Relaxed crystal structures

Ni2ZrO4 (P4/mmm), relaxed in r2SCAN+U:
{"group": "P4/mmm", "cell": {"a": 4.129, "c": 4.409}, "sites": [["Ni", "2e", 0, 0.5, 0.5], ["Zr", "1a", 0, 0, 0], ["O", "1b", 0, 0, 0.5], ["O", "1d", 0.5, 0.5, 0.5], ["O", "2f", 0, 0.5, 0]]}

Ni2ZrO4 (P1), relaxed in r2SCAN+U:
{"group": "P1", "cell": {"a": 5.209, "b": 5.206, "c": 9.892, "alpha": 84.92, "beta": 100.22, "gamma": 119.93}, "sites": [["Zr", "1a", 0.037, 0, 0.11], ["Zr", "1a", 0.7867, 0.3351, 0.3447], ["Zr", "1a", 0.5405, 0.6685, 0.6044], ["Ni", "1a", 0.3823, 0.6657, 0.1356], ["Ni", "1a", 0.1403, 0.0003, 0.4058], ["Ni", "1a", 0.8836, 0.3312, 0.6342], ["Ni", "1a", 0.6109, 0.0027, 0.8679], ["Ni", "1a", 0.3047, 0.3307, 0.87], ["Ni", "1a", 0.9665, 0.6634, 0.8685], ["O", "1a", 0.3198, -0.0225, -0.0076], ["O", "1a", 0.0281, 0.3439, -0.0065], ["O", "1a", 0.6578, 0.6819, -0.0056], ["O", "1a", 0.7717, -0.0065, 0.2502], ["O", "1a", 0.0943, 0.6914, 0.2496], ["O", "1a", 0.3957, 0.3145, 0.2502], ["O", "1a", 0.1484, 0.3374, 0.4975], ["O", "1a", 0.8332, 0.6393, 0.4977], ["O", "1a", 0.5312, 0.0226, 0.4972], ["O", "1a", 0.8934, -0.009, 0.7532], ["O", "1a", 0.2612, 0.6458, 0.7498], ["O", "1a", 0.6066, 0.3562, 0.7518]]}

Ni2ZrO4 (P41), relaxed in r2SCAN+U:
{"group": "P4_1", "cell": {"a": 6.094, "c": 8.728}, "sites": [["Ni", "4a", 0.0082, 0.2334, 0], ["Ni", "4a", 0.2488, 0.7408, 0.1216], ["Zr", "4a", 0.2206, 0.4913, 0.7438], ["O", "4a", 0.0009, 0.7444, 0.7387], ["O", "4a", 0.0039, 0.2361, 0.7621], ["O", "4a", 0.2456, 0.5181, 0.5039], ["O", "4a", 0.2624, 0.4747, 0.9826]]}

Ni2ZrO4 (P2/c), relaxed in r2SCAN+U:
{"group": "P2/c", "cell": {"a": 24.572, "b": 5.868, "c": 5.188, "beta": 89.87}, "sites": [["Zr", "2e", 0, 0.1829, 0.25], ["Zr", "4g", 0.1008, 0.3168, 0.7486], ["Zr", "4g", 0.2007, 0.1851, 0.2491], ["Ni", "4g", 0.3033, 0.1291, 0.5913], ["Ni", "4g", 0.3041, 0.6228, 0.5742], ["Ni", "4g", 0.402, 0.1241, 0.917], ["Ni", "4g", 0.4021, 0.626, 0.9155], ["Ni", "2f", 0.5, 0.125, 0.25], ["Ni", "2f", 0.5, 0.625, 0.25], ["O", "4g", 0.0553, 0.3942, 0.4215], ["O", "4g", 0.0456, 0.1051, 0.9226], ["O", "4g", 0.1563, 0.1054, 0.5796], ["O", "4g", 0.1465, 0.3977, 0.0731], ["O", "4g", 0.2593, 0.3747, 0.4046], ["O", "4g", 0.2518, 0.1062, 0.9338], ["O", "4g", 0.3526, 0.1241, 0.2501], ["O", "4g", 0.3535, 0.6257, 0.2486], ["O", "4g", 0.4511, 0.125, 0.5833], ["O", "4g", 0.451, 0.625, 0.583]]}

ZrO2 (Pbcn), relaxed in r2SCAN+U:
{"group": "Pbcn", "cell": {"a": 4.993, "b": 5.718, "c": 5.23}, "sites": [["Zr", "4c", 0, 0.188, 0.25], ["O", "8d", 0.274, 0.3983, 0.4277]]}

Ni2ZrO4 (P-4m2), relaxed in r2SCAN+U:
{"group": "P-4m2", "cell": {"a": 4.11, "c": 51.885}, "sites": [["Zr", "1a", 0, 0, 0], ["Zr", "2g", 0, 0.5, 0.0501], ["Zr", "2f", 0.5, 0.5, 0.1002], ["Zr", "2g", 0, 0.5, 0.8497], ["Zr", "2e", 0, 0, 0.2003], ["Zr", "2g", 0, 0.5, 0.2494], ["Ni", "2e", 0, 0, 0.2971], ["Ni", "2f", 0.5, 0.5, 0.295], ["Ni", "2g", 0, 0.5, 0.3369], ["Ni", "2g", 0, 0.5, 0.6629], ["Ni", "2e", 0, 0, 0.3778], ["Ni", "2f", 0.5, 0.5, 0.3776], ["Ni", "2g", 0, 0.5, 0.4185], ["Ni", "2g", 0, 0.5, 0.5815], ["Ni", "2e", 0, 0, 0.4592], ["Ni", "2f", 0.5, 0.5, 0.4592], ["Ni", "2g", 0, 0.5, 0.5], ["O", "2e", 0, 0, 0.0411], ["O", "2g", 0, 0.5, 0.0911], ["O", "2f", 0.5, 0.5, 0.1412], ["O", "2g", 0, 0.5, 0.8088], ["O", "2e", 0, 0, 0.2417], ["O", "2g", 0, 0.5, 0.009], ["O", "2f", 0.5, 0.5, 0.0591], ["O", "2g", 0, 0.5, 0.8908], ["O", "2e", 0, 0, 0.1594], ["O", "2g", 0, 0.5, 0.209], ["O", "2f", 0.5, 0.5, 0.256], ["O", "2g", 0, 0.5, 0.2935], ["O", "2g", 0, 0.5, 0.7018], ["O", "2e", 0, 0, 0.3368], ["O", "2f", 0.5, 0.5, 0.337], ["O", "2g", 0, 0.5, 0.3775], ["O", "2g", 0, 0.5, 0.622], ["O", "2e", 0, 0, 0.4185], ["O", "2f", 0.5, 0.5, 0.4185], ["O", "2g", 0, 0.5, 0.4592], ["O", "2g", 0, 0.5, 0.5407], ["O", "1d", 0, 0, 0.5], ["O", "1c", 0.5, 0.5, 0.5]]}

Ni2ZrO4 (P1), relaxed in r2SCAN+U:
{"group": "P1", "cell": {"a": 27.101, "b": 5.886, "c": 5.2, "alpha": 89.59, "beta": 86.87, "gamma": 90.14}, "sites": [["Zr", "1a", 0, 0.183, 0.25], ["Zr", "1a", 0, 0.821, 0.7547], ["Zr", "1a", 0.0923, 0.3224, 0.7237], ["Zr", "1a", 0.09, 0.68, 0.233], ["Zr", "1a", 0.9084, 0.6836, 0.2791], ["Zr", "1a", 0.9091, 0.3201, 0.779], ["Zr", "1a", 0.1811, 0.1756, 0.1866], ["Zr", "1a", 0.1825, 0.8282, 0.7168], ["Zr", "1a", 0.8182, 0.8173, 0.8039], ["Zr", "1a", 0.8185, 0.1853, 0.3019], ["Zr", "1a", 0.2782, 0.6409, 0.4304], ["Ni", "1a", 0.2811, 0.1235, 0.454], ["Ni", "1a", 0.2775, 0.3542, 0.9433], ["Ni", "1a", 0.368, 0.1195, 0.7657], ["Ni", "1a", 0.3691, 0.6246, 0.7635], ["Ni", "1a", 0.3708, 0.3696, 0.2577], ["Ni", "1a", 0.3699, 0.8775, 0.2479], ["Ni", "1a", 0.4586, 0.1238, 0.0673], ["Ni", "1a", 0.4584, 0.6231, 0.0679], ["Ni", "1a", 0.4583, 0.3734, 0.568], ["Ni", "1a", 0.4583, 0.8735, 0.5671], ["Ni", "1a", 0.5471, 0.1241, 0.3771], ["Ni", "1a", 0.5471, 0.6242, 0.3771], ["Ni", "1a", 0.5472, 0.3742, 0.8769], ["Ni", "1a", 0.5471, 0.8741, 0.8769], ["Ni", "1a", 0.6359, 0.124, 0.6856], ["Ni", "1a", 0.6359, 0.6258, 0.6872], ["Ni", "1a", 0.6358, 0.3739, 0.1873], ["Ni", "1a", 0.6359, 0.8757, 0.1857], ["Ni", "1a", 0.7252, 0.1297, -0.0131], ["Ni", "1a", 0.7245, 0.6232, 0.0043], ["Ni", "1a", 0.7247, 0.3779, 0.5044], ["Ni", "1a", 0.7252, 0.8715, 0.4867], ["O", "1a", 0.0499, 0.3943, 0.41], ["O", "1a", 0.0497, 0.6077, 0.9106], ["O", "1a", 0.9497, 0.6103, 0.5961], ["O", "1a", 0.9499, 0.3966, 0.0959], ["O", "1a", 0.0416, 0.1085, 0.9123], ["O", "1a", 0.0405, 0.8948, 0.4126], ["O", "1a", 0.9584, 0.8978, 0.0917], ["O", "1a", 0.9588, 0.1097, 0.5916], ["O", "1a", 0.1411, 0.1085, 0.5379], ["O", "1a", 0.1411, 0.8924, 0.0508], ["O", "1a", 0.8582, 0.8946, 0.4606], ["O", "1a", 0.8584, 0.1072, 0.9605], ["O", "1a", 0.1329, 0.399, 0.0407], ["O", "1a", 0.1322, 0.6104, 0.5424], ["O", "1a", 0.8671, 0.6039, 0.9656], ["O", "1a", 0.8674, 0.3975, 0.4653], ["O", "1a", 0.2393, 0.3665, 0.293], ["O", "1a", 0.2357, 0.6022, 0.771], ["O", "1a", 0.7651, 0.6268, 0.6634], ["O", "1a", 0.7651, 0.3748, 0.1626], ["O", "1a", 0.2235, 0.1049, 0.8572], ["O", "1a", 0.2278, 0.8937, 0.3702], ["O", "1a", 0.7718, 0.8945, 0.1315], ["O", "1a", 0.7719, 0.1069, 0.6306], ["O", "1a", 0.326, 0.1344, 0.1153], ["O", "1a", 0.3261, 0.6109, 0.1039], ["O", "1a", 0.3232, 0.3731, 0.6081], ["O", "1a", 0.3268, 0.8744, 0.5839], ["O", "1a", 0.4143, 0.1229, 0.4153], ["O", "1a", 0.4137, 0.6236, 0.4149], ["O", "1a", 0.4139, 0.3725, 0.9101], ["O", "1a", 0.4138, 0.8732, 0.911], ["O", "1a", 0.5027, 0.1236, 0.7227], ["O", "1a", 0.5026, 0.6239, 0.7229], ["O", "1a", 0.5026, 0.374, 0.222], ["O", "1a", 0.5026, 0.8736, 0.2218], ["O", "1a", 0.5914, 0.1245, 0.0318], ["O", "1a", 0.5915, 0.6245, 0.032], ["O", "1a", 0.5914, 0.3745, 0.5318], ["O", "1a", 0.5913, 0.8745, 0.5315], ["O", "1a", 0.6805, 0.1244, 0.3405], ["O", "1a", 0.6798, 0.6258, 0.3423], ["O", "1a", 0.6798, 0.3744, 0.842], ["O", "1a", 0.6805, 0.8761, 0.8405]]}

Ni2ZrO4 (Pc), relaxed in r2SCAN+U:
{"group": "Pc", "cell": {"a": 24.969, "b": 5.631, "c": 5.204, "beta": 94.02}, "sites": [["Zr", "2a", 0.055, 0.2122, 0.675], ["Zr", "2a", 0.1452, 0.3017, 0.2072], ["Zr", "2a", 0.2552, 0.1998, 0.5966], ["Zr", "2a", 0.3434, 0.3009, 0.1308], ["Zr", "2a", 0.4525, 0.188, 0.4942], ["Ni", "2a", 0.5545, 0.1302, 0.1754], ["Ni", "2a", 0.5563, 0.6243, 0.191], ["Ni", "2a", 0.6539, 0.1241, 0.8764], ["Ni", "2a", 0.6541, 0.626, 0.8779], ["Ni", "2a", 0.7523, 0.1251, 0.5703], ["Ni", "2a", 0.7524, 0.6249, 0.5704], ["Ni", "2a", 0.8506, 0.1241, 0.2642], ["Ni", "2a", 0.8508, 0.6262, 0.263], ["Ni", "2a", 0.9508, 0.125, 0.9699], ["Ni", "2a", 0.948, 0.6274, 0.9472], ["O", "2a", 0.0065, 0.1051, 0.3334], ["O", "2a", 0.9905, 0.3735, 0.7885], ["O", "2a", 0.0913, 0.4888, 0.4307], ["O", "2a", 0.1072, 0.9634, 0.4563], ["O", "2a", 0.1854, 0.3954, 0.5849], ["O", "2a", 0.2149, 0.1021, 0.2264], ["O", "2a", 0.2897, 0.5146, 0.3457], ["O", "2a", 0.3092, 0.9851, 0.383], ["O", "2a", 0.3854, 0.4006, 0.5034], ["O", "2a", 0.4124, 0.1103, 0.1392], ["O", "2a", 0.5037, 0.109, 0.8245], ["O", "2a", 0.5103, 0.3811, 0.3492], ["O", "2a", 0.6043, 0.124, 0.5292], ["O", "2a", 0.6055, 0.6256, 0.5319], ["O", "2a", 0.7033, 0.1249, 0.2235], ["O", "2a", 0.7032, 0.6251, 0.2241], ["O", "2a", 0.8014, 0.125, 0.9171], ["O", "2a", 0.8017, 0.625, 0.917], ["O", "2a", 0.9005, 0.122, 0.6128], ["O", "2a", 0.8993, 0.6271, 0.6077]]}

Ni2ZrO4 (P21/c), relaxed in r2SCAN+U:
{"group": "P2_1/c", "cell": {"a": 19.937, "b": 5.875, "c": 5.229, "beta": 96.97}, "sites": [["Ni", "4e", 0.0606, 0.1241, 0.1098], ["Ni", "4e", 0.0606, 0.6258, 0.1113], ["Ni", "4e", 0.1819, 0.1274, 0.8233], ["Ni", "4e", 0.1824, 0.6207, 0.8404], ["Zr", "4e", 0.3096, 0.5704, 0.5612], ["Zr", "4e", 0.4329, 0.0748, 0.6177], ["O", "4e", 0.0002, 0.125, 0.7499], ["O", "4e", 0.1207, 0.1243, 0.4702], ["O", "4e", 0.1216, 0.626, 0.4718], ["O", "4e", 0.2371, 0.124, 0.178], ["O", "4e", 0.2465, 0.6439, 0.2133], ["O", "4e", 0.3649, 0.6433, 0.9132], ["O", "4e", 0.3771, 0.1436, 0.9193], ["O", "4e", 0.49, 0.1523, 0.3149]]}

NiZrO3 (Cmcm), relaxed in r2SCAN+U:
{"group": "Cmcm", "cell": {"a": 3.026, "b": 9.76, "c": 6.872}, "sites": [["Ni", "4a", 0, 0, 0], ["Zr", "4c", 0, 0.2526, 0.25], ["O", "4c", 0, 0.9019, 0.25], ["O", "8f", 0, 0.6486, 0.4358]]}
